Computed properties of Ca4As2HBr (R-3m)

This crystal was modelled from Sr4N2HBr (R-3m; itself a constructed crystal) by replacing N by As, then replacing Sr by Ca.

We optimised the atoms and lattice with plane-wave r2SCAN in our DFT code, keeping the symmetry. We then ran the hybrid HSE06 (VASP) on the result. For comparison we relaxed it with PBEsol (our DFT code).

Computing times, on virtual CPUs of a shared AMD EPYC server
Method | k-points | One run
r2SCAN (our DFT code) | 6×6×6 | 39 s on 1 CPU
PBEsol (our DFT code) | 6×6×6 | 27 s on 1 CPU
MGGAC (VASP) | 6×6×6 | not given
rSCAN (VASP) | 6×6×6 | not given
HSE06 (VASP) | 3×3×3 | not given
HSEsol (VASP) | 3×3×3 | not given
One run is the wall time to compute the 8-atom cell from scratch, at fixed geometry with those k-points, plus any analysis of its bands, orbitals and charges, which differs between methods.

A machine-learned potential finds that this structure, once disturbed, distorts and gains at least 12 meV per atom. The formation energy's elemental references include the Br2 molecule.

The crystal is trigonal (R-3m). Its primitive cell in POSCAR format:
Ca4As2HBr
1.0
-2.147 3.7187 0
2.147 3.7187 0
-2.147 -1.2396 -12.7809
H As Br Ca
1 2 1 4
Direct
0 0 0
0.2588 0.4825 0.2237
0.7412 0.5175 0.7763
0.5 0 0.5
0.1129 0.7743 0.6614
0.8871 0.2257 0.3386
0.37 0.26 0.89
0.63 0.74 0.11

Band gap (eV): r2SCAN gives 1.77, HSE06 gives 2.14, PBEsol gives 1.36
Formation energy (eV/atom): r2SCAN gives −1.404, PBEsol gives −1.220
Volume per atom (Å³): r2SCAN gives 25.51, PBEsol gives 24.46
Mean static permittivity: r2SCAN gives 30.5, PBEsol gives 22.1
Bulk modulus (GPa): PBEsol gives 32
Harmonic-mean electron mass (m_e): r2SCAN gives 0.624, PBEsol gives 0.616

In r2SCAN the gap is indirect; the valence edge is mainly As p; the conduction edge is mainly Ca d.

At 0 K, r2SCAN finds no imaginary vibration at the zone centre, though the machine-learned potential PET-OMAD-S finds it unstable, with imaginary vibration in a supercell of 32 atoms (down to 68i cm⁻¹).